Relaxed crystal structures

Ti2PtAl (Pmmn), relaxed in r2SCAN:
{"group": "Pmmn", "origin": 2, "cell": {"a": 4.519, "b": 5.628, "c": 4.958}, "sites": [["Ti", "4e", 0.25, 0.5048, 0.1646], ["Pt", "2a", 0.25, 0.25, 0.6502], ["Al", "2b", 0.25, 0.75, 0.6521]]}

ScTi2Pt (P42/mmc), relaxed in r2SCAN:
{"group": "P4_2/mmc", "cell": {"a": 5.081, "c": 5.319}, "sites": [["Ti", "4k", 0.2544, 0.5, 0.5], ["Sc", "2e", 0, 0, 0.25], ["Pt", "2c", 0, 0.5, 0]]}

TiPtAl (P63/mmc), relaxed in r2SCAN:
{"group": "P6_3/mmc", "cell": {"a": 4.395, "c": 5.496}, "sites": [["Ti", "2a", 0, 0, 0], ["Pt", "2c", "1/3", "2/3", 0.25], ["Al", "2d", "1/3", "2/3", 0.75]]}
